Relaxed structures from a DFT study of Be on Sn's site in free-standing monolayer 1T-SnS2

They can include metastable forms and reference structures, such as a clean host or a free molecule. Learned potentials proposed many of the starting structures, and made any amorphous part.

A slab (BeS72Sn35), relaxed in rev-vdW-DF2:
108
Lattice="22.0974 0 0 -11.0487 19.1369 0 0 0 19" pbc="T T F"
S 12.877 13.721 7.694
S 5.57 1.137 7.83
S 7.352 10.603 7.841
S 11.041 10.581 7.816
S 14.747 10.597 7.834
S -5.542 13.84 7.84
S 9.187 13.796 7.801
S 9.226 1.065 7.895
S 12.932 1.053 7.934
S 11.077 4.229 7.9
S 7.361 4.252 7.91
S 1.811 7.44 7.936
S 5.504 7.411 7.9
S 9.21 7.409 7.871
S 12.916 7.398 7.876
S 16.61 7.401 7.921
S -3.686 10.638 7.885
S -0.018 10.643 7.901
S 3.657 10.63 7.87
S -1.862 13.845 7.885
S 1.817 13.838 7.887
S 5.494 13.822 7.852
S -3.712 17.04 7.883
S -0.012 17.024 7.909
S 3.68 17.025 7.92
S 7.335 17.034 7.903
S -7.438 17.079 7.867
S 11.011 17.118 7.877
S 16.653 1.051 8.006
S 3.612 4.192 8.023
S 14.79 4.216 7.952
S -1.821 7.437 7.95
S 0.015 4.236 8.059
S 18.511 4.17 8.06
S 1.669 0.972 8.232
S 20.437 0.984 8.191
Be 11.034 19.006 8.897
Sn 12.795 15.794 9.062
Sn 3.788 0.141 9.228
Sn 9.199 9.541 9.329
Sn 12.897 9.536 9.319
Sn 5.506 9.567 9.349
Sn 7.332 12.732 9.312
Sn 11.012 12.697 9.277
Sn 14.722 12.732 9.284
Sn 9.181 15.895 9.28
Sn -5.56 15.953 9.333
Sn 7.386 0.018 9.364
Sn 11.072 0.002 9.398
Sn 9.226 3.195 9.38
Sn 12.928 3.177 9.41
Sn 5.525 3.252 9.435
Sn -3.65 6.365 9.448
Sn 3.664 6.402 9.422
Sn 7.369 6.384 9.384
Sn 11.065 6.362 9.367
Sn 14.761 6.354 9.401
Sn -5.516 9.556 9.363
Sn -1.845 9.569 9.397
Sn 1.832 9.573 9.386
Sn -3.696 12.763 9.356
Sn -0.011 12.764 9.376
Sn 3.669 12.754 9.353
Sn 1.841 15.947 9.391
Sn 5.525 15.93 9.378
Sn -1.856 15.953 9.379
Sn 3.728 19.126 9.44
Sn 16.636 3.173 9.496
Sn 0.001 6.379 9.489
Sn 7.443 19.128 9.496
Sn -1.735 3.145 9.658
Sn 1.779 3.203 9.651
S 11.119 14.84 10.727
S -7.497 14.955 10.717
S 7.374 8.516 10.838
S 11.054 8.507 10.821
S 14.724 8.518 10.842
S -5.572 11.739 10.82
S 5.528 11.686 10.824
S 9.203 11.677 10.792
S 12.879 11.694 10.762
S 7.356 14.802 10.819
S -3.74 14.907 10.837
S -5.635 18.092 10.804
S 3.747 2.07 10.936
S 7.372 2.118 10.86
S 11.051 2.122 10.877
S 14.74 2.109 10.929
S 5.557 5.346 10.91
S 9.221 5.315 10.861
S 12.893 5.315 10.875
S 16.566 5.327 10.935
S -3.709 8.564 10.886
S 0 8.559 10.906
S 3.707 8.559 10.87
S -1.867 11.726 10.858
S 1.835 11.711 10.856
S -0.025 14.892 10.864
S 3.679 14.865 10.857
S 5.541 18.007 10.924
S -1.877 18.075 10.867
S 1.839 18.063 10.893
S 18.428 2.09 11.035
S -1.873 5.412 10.994
S 1.919 5.438 10.987
S 10.998 18.605 10.95
S 9.148 17.762 11.099
S 0.052 2.605 11.306

A slab (BeS72Sn35, charge -1, net moment 1 μB), relaxed in rev-vdW-DF2:
108
Lattice="22.0974 0 0 -11.0487 19.1369 0 0 0 19" pbc="T T F"
S 7.362 10.638 7.845
S 11.056 10.623 7.838
S -5.514 13.813 7.849
S 9.201 13.848 7.812
S 12.903 13.813 7.812
S -7.343 17.018 7.793
S 11.058 17.063 7.756
S 1.783 1.094 7.872
S 5.525 1.076 7.86
S 9.214 1.064 7.877
S 12.917 1.064 7.917
S 11.07 4.244 7.892
S 7.36 4.253 7.876
S 1.803 7.426 7.933
S 5.508 7.433 7.881
S 9.212 7.434 7.864
S 12.917 7.422 7.894
S -3.672 10.611 7.904
S -0.011 10.619 7.907
S 3.667 10.63 7.871
S 14.753 10.608 7.872
S -1.842 13.817 7.877
S 1.831 13.826 7.88
S 5.508 13.835 7.86
S -3.675 17.015 7.855
S 0 17.014 7.885
S 3.679 17.025 7.912
S 7.32 17.075 7.91
S 16.646 1.063 8.024
S 3.616 4.221 7.954
S 14.786 4.227 7.968
S -1.828 7.405 7.987
S 16.619 7.387 7.956
S 18.532 4.129 8.128
S -0.059 4.211 8.076
S 20.577 0.83 8.489
Be -10.635 18.893 8.814
Sn 3.601 0.013 9.297
Sn 7.329 0.006 9.347
Sn 5.525 9.575 9.344
Sn 9.209 9.576 9.325
Sn 12.895 9.574 9.345
Sn -7.377 12.777 9.325
Sn 7.38 12.784 9.317
Sn 11.05 12.783 9.289
Sn -9.239 16.008 9.255
Sn -5.55 15.963 9.315
Sn 9.253 16.027 9.265
Sn 11.034 0.001 9.373
Sn 5.494 3.185 9.366
Sn 9.198 3.189 9.358
Sn 12.901 3.189 9.404
Sn 3.67 6.366 9.394
Sn 7.359 6.376 9.354
Sn 11.052 6.38 9.36
Sn 14.748 6.369 9.418
Sn -5.517 9.562 9.388
Sn -1.84 9.555 9.418
Sn 1.841 9.556 9.385
Sn -3.692 12.76 9.359
Sn -0.006 12.754 9.369
Sn 3.681 12.754 9.351
Sn 1.834 15.946 9.374
Sn 5.529 15.937 9.38
Sn -1.858 15.951 9.355
Sn 3.679 19.132 9.426
Sn 1.777 3.114 9.531
Sn 16.614 3.178 9.524
Sn -3.648 6.344 9.495
Sn 0.013 6.348 9.506
Sn 7.343 19.084 9.575
Sn -1.716 3.113 9.779
S -9.475 18.195 10.553
S 7.367 2.126 10.838
S 9.212 5.321 10.839
S 7.378 8.518 10.821
S 11.046 8.519 10.825
S -5.548 11.721 10.836
S 1.846 11.703 10.848
S 5.547 11.714 10.816
S 9.22 11.709 10.79
S 12.877 11.711 10.802
S -7.406 14.923 10.778
S -3.707 14.895 10.823
S -0.015 14.887 10.847
S 3.676 14.867 10.849
S 7.407 14.901 10.803
S 11.047 14.897 10.757
S -5.582 18.07 10.798
S -1.874 18.076 10.838
S 3.729 2.077 10.877
S 11.036 2.126 10.858
S 14.704 2.112 10.927
S 5.552 5.317 10.857
S 12.876 5.322 10.877
S 1.914 5.369 10.939
S -3.701 8.542 10.911
S 0.013 8.538 10.914
S 3.715 8.54 10.853
S 14.719 8.521 10.864
S -1.851 11.713 10.862
S 5.445 18.018 10.945
S 9.179 17.998 10.911
S 1.805 18.065 10.872
S 16.553 5.331 10.964
S 18.377 2.07 11.074
S -1.856 5.401 11.054
S 0.129 2.374 11.244

A slab (BeS72Sn35, charge -2), relaxed in rev-vdW-DF2:
108
Lattice="22.0974 0 0 -11.0487 19.1369 0 0 0 19" pbc="T T F"
S 9.186 1.055 7.919
S 12.91 1.056 7.918
S 7.339 4.236 7.926
S 11.048 4.245 7.908
S 14.758 4.237 7.926
S -1.828 7.436 7.924
S 1.829 7.436 7.924
S 5.508 7.427 7.916
S 9.201 7.445 7.907
S 12.896 7.446 7.907
S 16.589 7.428 7.917
S -3.681 10.634 7.899
S 0 10.63 7.899
S 3.681 10.634 7.897
S 7.371 10.652 7.916
S 11.049 10.662 7.926
S 14.727 10.652 7.918
S -5.523 13.836 7.928
S -1.843 13.822 7.901
S 1.843 13.822 7.9
S 5.523 13.836 7.925
S -3.695 17.002 7.929
S 0 17.007 7.9
S 3.695 17.002 7.926
S 1.757 1.014 8.017
S 5.445 1.032 7.999
S 16.652 1.034 7.996
S 20.337 1.016 8.011
S 3.619 4.199 7.995
S 18.479 4.199 7.995
S -0.001 4.252 7.981
S 9.223 13.903 7.997
S 12.875 13.904 7.999
S -7.366 17.011 7.988
S 7.367 17.01 7.984
S 11.05 17.105 8.017
Be 22.095 0 8.416
Sn 5.475 3.16 9.438
Sn 9.192 3.183 9.393
Sn 12.906 3.183 9.392
Sn 16.622 3.162 9.437
Sn -3.658 6.352 9.418
Sn 0 6.352 9.447
Sn 3.657 6.351 9.418
Sn 7.353 6.368 9.391
Sn 11.049 6.379 9.379
Sn 14.745 6.369 9.392
Sn -5.521 9.57 9.387
Sn -1.843 9.558 9.386
Sn 1.842 9.558 9.386
Sn 5.521 9.57 9.385
Sn 9.21 9.584 9.391
Sn 12.888 9.584 9.393
Sn -7.378 12.794 9.419
Sn -3.692 12.762 9.389
Sn 0 12.757 9.377
Sn 3.692 12.762 9.387
Sn 7.377 12.793 9.416
Sn 11.048 12.812 9.439
Sn -1.849 15.952 9.389
Sn 1.85 15.952 9.389
Sn 5.547 15.961 9.448
Sn -3.718 19.129 9.421
Sn 0 19.133 9.388
Sn 3.719 19.129 9.418
Sn -5.547 15.961 9.452
Sn -1.742 3.109 9.552
Sn 1.741 3.108 9.55
Sn -9.227 16.074 9.558
Sn 9.226 16.073 9.556
Sn -7.486 19.09 9.557
Sn 7.487 19.091 9.552
S 7.376 2.135 10.897
S 11.049 2.13 10.868
S 14.721 2.134 10.896
S 5.536 5.321 10.895
S 9.213 5.319 10.868
S 12.885 5.319 10.868
S 16.561 5.321 10.896
S -1.864 5.368 10.936
S 1.864 5.368 10.936
S -3.692 8.52 10.873
S 0 8.528 10.883
S 3.692 8.521 10.872
S 7.368 8.503 10.866
S 11.049 8.498 10.868
S 14.729 8.503 10.868
S -5.517 11.679 10.874
S -1.839 11.695 10.862
S 1.84 11.695 10.861
S 5.517 11.679 10.872
S 9.208 11.681 10.896
S 12.889 11.681 10.897
S -7.332 14.837 10.94
S 7.332 14.837 10.937
S -3.662 14.872 10.887
S 0 14.882 10.863
S 3.663 14.872 10.884
S -5.467 18.067 10.941
S -1.823 18.074 10.876
S 1.825 18.075 10.874
S 5.468 18.067 10.937
S 3.683 2.128 10.973
S 18.414 2.127 10.97
S 11.048 14.882 10.974
S 0 2.282 11.093
S -9.071 17.995 11.103
S 9.076 17.998 11.094
